Relaxed surfaces of SeSbTe2As (P3m1)

Miller indices refer to the conventional cell with roughly a = 4.1 Å, c = 10.2 Å. A slab's termination, or an adsorbate's site, needn't be the most stable one. Unless it was free, the lattice is the bulk crystal's, which may come from another functional.

A (0001) slab (2 As, 2 Sb, 2 Se and 4 Te atoms), relaxed in r2SCAN+rVV10 with the first 4 atoms held:
10
Lattice="4.0668 0 0 -2.0334 3.522 0 0 0 31.2416" pbc="T T F"
Sb 0 2.348 12.174
Te 2.033 1.174 13.971
Te 0 2.348 17.271
As 2.033 1.174 18.83
Te 0 2.348 7.155
As 2.033 1.174 8.707
Se 0 0 10.364
Se 0 0 20.483
Sb 0 2.348 22.295
Te 2.033 1.174 24.086

A (11-20) slab (6 As, 6 Sb, 6 Se and 12 Te atoms), relaxed in r2SCAN+rVV10 with the first 10 atoms held:
30
Lattice="7.0439 0 0 0 10.131 0 0 0 24.447" pbc="T T F"
Sb 2.348 1.818 11.207
Te 4.696 3.615 11.207
Te 2.348 6.916 11.207
As 4.696 8.474 11.207
Se 0 10.127 11.207
Sb 5.87 1.818 13.24
Te 1.174 3.615 13.24
Te 5.87 6.916 13.24
As 1.174 8.474 13.24
Se 3.522 10.127 13.24
Te 4.877 3.352 6.874
Sb 2.534 1.799 6.964
Te 1.997 6.847 7.098
Se 6.921 10.064 7.127
As 4.149 8.315 7.2
Se 3.336 10.086 8.731
As 0.752 8.523 8.806
Te 1.268 3.454 8.935
Sb 5.965 1.714 8.956
Te 5.547 6.925 9.03
Te 2.025 6.925 15.417
Sb 2.443 1.714 15.491
Te 4.79 3.454 15.512
As 4.274 8.523 15.641
Se 6.858 10.086 15.716
As 0.627 8.315 17.247
Te 5.519 6.847 17.349
Se 3.399 10.064 17.32
Sb 6.056 1.799 17.483
Te 1.355 3.352 17.573

A (01-13) slab (6 As, 6 Sb, 6 Se and 12 Te atoms), relaxed in r2SCAN+rVV10 with the first 10 atoms held:
30
Lattice="4.0668 0 0 -2.0334 14.6381 0 0 0 28.148" pbc="T T F"
Te 0 9.281 12.015
Sb 2.033 7.19 12.499
Se 0 5.081 13.003
As 2.033 3.09 13.383
Te 0 1.164 13.695
Te 2.033 11.823 14.453
Sb 0 9.732 14.937
Se 2.033 7.624 15.44
As 0 5.632 15.82
Te 2.033 3.706 16.133
Te 0 4.175 7.144
Sb 2.033 1.999 7.668
Se 2.033 14.622 8.2
As 0 12.396 8.729
Te 2.033 10.637 8.904
Te 2.034 6.81 9.561
Sb 0 4.726 9.949
Se 2.033 2.493 10.24
As 0 0.437 10.689
Te -0.001 13.237 11.271
Te 0.001 14.374 17.13
Sb 2.034 12.293 17.597
Se 0 10.052 18.067
As 2.033 7.958 18.348
Te 0 6.066 18.584
Te 0.001 2.321 19.696
Sb 2.034 0.357 19.932
Se 2.033 12.503 20.308
As 0 10.537 20.457
Te 2.033 8.555 20.966

A (01-12) slab (5 As, 5 Sb, 5 Se and 10 Te atoms), relaxed in r2SCAN+rVV10 with the first 5 atoms held:
25
Lattice="4.0668 0 0 0 12.3391 0 0 0 25.9852" pbc="T T F"
Te 2.033 6.319 12.923
Sb 0 4.174 12.985
Te 2.033 10.369 12.967
As 0 12.319 13.041
Se 2.033 2.007 13.062
Te 2.033 2.208 7.168
Sb 0 12.301 7.21
Te 2.033 6.13 7.284
Se 2.033 10.211 7.329
As 0 7.89 7.444
As 2.033 10.173 9.846
Se 0 12.248 9.816
Sb 2.033 2.149 10.042
Te 0 4.267 10.097
Te 0 8.253 10.091
Te 0 12.249 15.746
As 2.033 1.809 15.935
Te 0 8.3 16.032
Se 0 3.913 16.111
Sb 2.033 6.169 16.097
As 0 3.902 18.543
Te 2.033 1.844 18.626
Se 2.033 5.837 18.793
Sb 0 8.379 18.897
Te 2.033 10.351 19.034
